Relaxed point defects in HgCd2O3 (R-3m)

Each is one defect in a periodic cell, named by the atoms that it adds and removes. Nearby atoms may have rearranged, and its site needn't be the most stable one. Unless it was free, the lattice is the bulk crystal's, which may come from another functional.

One interstitial H atom (Cd14HHg7O21), relaxed in r2SCAN with the lattice free:
43
Lattice="-8.633 -2.9906 0 6.9064 -5.9811 0 -20.7192 3.9874 8.9248" pbc="T T T"
Hg -1.789 -8.897 0.066
Hg 3.446 -6.032 0.066
Hg -1.653 -2.931 0.066
O -6.885 -5.974 1.918
O -3.444 -5.926 1.918
O -5.206 -2.97 1.918
O -12.06 -2.982 2.049
O -8.661 -2.974 2.049
O -1.721 -2.931 2.049
O -6.905 0.028 1.978
Cd -8.564 -4.989 3.132
Cd -5.179 -4.956 3.1
Cd -1.724 -4.962 3.117
Cd -13.818 -1.964 3.117
Cd -6.901 -1.961 3.117
Cd -3.514 -2.008 3.132
Cd -10.364 -1.891 3.132
O -10.358 -3.96 4.386
O -3.438 -3.988 4.45
O -6.887 -3.933 4.45
O -12.117 -0.966 4.45
O -13.813 -3.953 4.468
O -15.543 -0.974 4.468
O -8.625 -0.971 4.468
H -10.358 -3.96 5.356
Cd -15.538 -2.963 5.773
Cd -12.297 -2.848 5.844
Cd -8.427 -2.836 5.844
Cd -17.257 -0.213 5.844
Cd -20.65 0.02 5.764
Cd -10.399 -0.027 5.764
Cd -13.838 0.091 5.764
O -10.373 -2.073 6.843
O -18.891 1.066 6.843
O -15.624 1.091 6.843
O -20.718 -1.966 6.923
O -15.376 -4.912 7.003
O -17.307 -2.129 7.003
O -13.931 -1.847 7.003
Hg -24.204 -1.924 8.847
Hg -25.918 0.975 8.847
Hg -18.939 1.032 8.847
Hg -20.718 -1.966 8.912

One O vacancy (Cd24Hg12O35), relaxed in r2SCAN:
71
Lattice="3.4198 -3.9488 -8.9424 -6.8395 1.9744 -8.9424 13.679 7.8976 17.8847" pbc="T T T"
Cd -1.698 -0.978 -14.72
O -3.418 -0.05 -13.461
O -0.011 -0.001 -13.4
Cd 0.001 -1.966 -12.074
O -1.714 -0.986 -10.912
O 1.696 -0.968 -10.896
Hg -1.708 -0.985 -8.933
Hg 1.71 -1.006 -8.921
Hg -3.444 1.969 -8.935
Hg 0.002 1.972 -8.932
O -3.452 1.979 -6.953
O -0.001 1.968 -6.954
O 3.417 1.976 -6.954
O 1.714 -1.016 -6.94
Cd -0.001 0.002 -5.762
Cd 3.407 0.001 -5.766
Cd -1.705 2.95 -5.769
Cd 1.698 2.953 -5.767
Cd 5.136 2.965 -5.789
O -1.727 0.994 -4.454
O 1.712 0.98 -4.45
O 5.132 0.986 -4.463
O 3.426 3.953 -4.458
O 0.004 3.94 -4.444
Cd 5.127 -0.986 -3.136
Cd 3.419 1.968 -3.132
Cd 6.839 1.981 -3.132
Cd 1.621 -0.94 -3.027
Cd -0.008 1.91 -3.037
O 3.428 -0.017 -1.973
O 6.842 0.002 -1.966
O 1.724 2.964 -1.958
O 5.124 2.954 -1.956
O 8.537 2.953 -1.954
O -0.025 0.01 -1.808
Hg 10.266 0.006 0.011
Hg 1.701 2.938 0.017
Hg 5.126 2.953 0.019
Hg 8.56 2.976 0.021
Hg 10.254 5.922 0.492
O 1.689 2.937 1.998
O 5.126 2.952 1.997
O 8.569 2.979 2.003
O 3.428 5.927 1.978
O 6.876 5.93 1.995
Cd 6.834 3.943 3.161
Cd 10.26 3.929 3.168
Cd 3.415 3.951 3.155
Cd 5.132 6.919 3.171
Cd 8.524 6.934 3.196
O 8.587 4.955 4.419
O 11.922 4.961 4.415
O 13.682 1.985 4.494
O 5.137 4.935 4.48
O 6.837 7.894 4.499
Cd 8.544 2.947 5.809
Cd 5.135 2.96 5.81
Cd 11.971 2.952 5.81
Cd 6.827 5.928 5.814
Cd 10.254 5.931 5.812
O 10.255 3.949 6.963
O 6.853 3.959 6.973
O 13.639 3.968 6.976
O 8.546 6.9 6.972
Hg 10.262 3.951 8.942
Hg 13.69 3.965 8.955
Hg 8.533 6.929 8.95
O 8.536 6.939 10.933
O 11.977 6.912 10.929
Cd 10.273 7.892 12.114
Cd 12.013 6.95 14.847
